Relaxed structures: Pb(111) on MgF2(110) (rutile structure)

The metal film is strained to fit the substrate, and the learned potential PET-MAD placed it. DFT then relaxed the substrate's upper half and the film's two nearest planes, with the rest of the film rigid.

The strained film alone (28 Pb atoms), relaxed in r2SCAN+rVV10:
28
Lattice="0 -6.0764 0 13.0228 -3.0382 0 0 0 31.4142" pbc="T T F"
Pb 2.486 -6.555 17.191
Pb 6.241 -6.56 17.197
Pb 9.915 -6.555 17.175
Pb 0.675 -3.518 17.202
Pb 4.343 -3.53 17.19
Pb 8.105 -3.519 17.206
Pb 11.8 -3.529 17.194
Pb 0.703 -5.577 19.838
Pb 4.436 -5.579 19.82
Pb 8.152 -5.579 19.833
Pb 11.866 -5.584 19.823
Pb 2.568 -2.537 19.826
Pb 6.286 -2.538 19.834
Pb 10.018 -2.534 19.822
Pb 8.201 -7.745 22.693
Pb 11.921 -7.745 22.693
Pb 2.619 -4.707 22.693
Pb 6.34 -4.707 22.693
Pb 10.061 -4.707 22.693
Pb 0.759 -1.669 22.693
Pb 4.48 -1.669 22.693
Pb 6.34 -6.732 25.553
Pb 10.061 -6.732 25.553
Pb 0.759 -3.694 25.553
Pb 4.48 -3.694 25.553
Pb 8.201 -3.694 25.553
Pb 11.921 -3.694 25.553
Pb 2.619 -0.656 25.553

The substrate's slab alone (48 F and 24 Mg atoms), relaxed in r2SCAN+rVV10:
72
Lattice="0 -6.0764 0 13.0228 -3.0382 0 0 0 31.4142" pbc="T T F"
F 3.257 -6.081 5.5
F 9.768 -6.081 5.5
F 3.257 -3.042 5.5
F 9.768 -3.042 5.5
Mg 9.77 -7.599 6.635
Mg 3.258 -4.561 6.635
Mg 9.77 -4.561 6.635
Mg 3.258 -1.523 6.635
F 7.742 -7.598 6.673
F 11.799 -7.599 6.669
F 1.23 -4.56 6.673
F 5.287 -4.56 6.669
F 7.742 -4.56 6.673
F 11.799 -4.56 6.669
F 1.23 -1.522 6.673
F 5.287 -1.522 6.669
Mg 6.514 -6.079 6.85
Mg 0.003 -3.041 6.85
Mg 6.514 -3.041 6.85
Mg 0.003 -0.003 6.85
F 3.258 -6.079 8.052
F 9.77 -6.079 8.052
F 3.258 -3.04 8.052
F 9.77 -3.04 8.052
F 6.512 -6.077 8.767
F 0.001 -3.039 8.767
F 6.512 -3.039 8.767
F 0.001 0 8.767
F 8.483 -7.596 10.04
F 11.052 -7.596 10.04
Mg 3.256 -6.076 10.04
Mg 9.767 -6.076 10.04
Mg 0 -4.557 10.04
F 1.971 -4.557 10.04
F 4.54 -4.557 10.04
Mg 6.511 -4.557 10.04
F 8.483 -4.557 10.04
F 11.052 -4.557 10.04
Mg 3.256 -3.038 10.04
Mg 9.767 -3.038 10.04
Mg 0 -1.519 10.04
F 1.971 -1.519 10.04
F 4.54 -1.519 10.04
Mg 6.511 -1.519 10.04
F 6.512 -6.077 11.314
F 0 -3.039 11.314
F 6.512 -3.039 11.314
F 0 -0.001 11.314
F 3.258 -6.079 12.028
F 9.77 -6.079 12.028
F 3.258 -3.04 12.028
F 9.77 -3.04 12.028
Mg 6.515 -6.079 13.231
Mg 0.004 -3.041 13.231
Mg 6.515 -3.041 13.231
Mg 0.004 -0.003 13.231
F 7.743 -7.599 13.408
Mg 9.771 -7.6 13.445
F 11.8 -7.598 13.411
F 1.231 -4.56 13.408
Mg 3.26 -4.562 13.445
F 5.288 -4.56 13.411
F 7.743 -4.56 13.408
Mg 9.771 -4.561 13.445
F 11.8 -4.56 13.411
F 1.231 -1.522 13.408
Mg 3.26 -1.523 13.445
F 5.288 -1.522 13.411
F 3.258 -6.081 14.579
F 9.77 -6.081 14.579
F 3.258 -3.043 14.579
F 9.77 -3.043 14.579

The strained film alone (28 Pb atoms), relaxed in r2SCAN+rVV10:
28
Lattice="0 -6.0764 0 13.0228 -3.0382 0 0 0 31.4142" pbc="T T F"
Pb 2.532 -6.587 17.001
Pb 6.253 -6.587 17.001
Pb 9.974 -6.587 17.001
Pb 0.672 -3.549 17.001
Pb 4.393 -3.549 17.001
Pb 8.113 -3.549 17.001
Pb 11.834 -3.549 17.001
Pb 0.733 -5.581 19.645
Pb 4.454 -5.581 19.645
Pb 8.175 -5.581 19.645
Pb 11.896 -5.581 19.645
Pb 2.593 -2.543 19.645
Pb 6.314 -2.543 19.645
Pb 10.035 -2.543 19.645
Pb 8.166 -7.715 22.499
Pb 11.887 -7.715 22.499
Pb 2.585 -4.677 22.499
Pb 6.305 -4.677 22.499
Pb 10.026 -4.677 22.499
Pb 0.724 -1.639 22.499
Pb 4.445 -1.639 22.499
Pb 6.305 -6.702 25.36
Pb 10.026 -6.702 25.36
Pb 0.724 -3.664 25.36
Pb 4.445 -3.664 25.36
Pb 8.166 -3.664 25.36
Pb 11.887 -3.664 25.36
Pb 2.585 -0.626 25.36
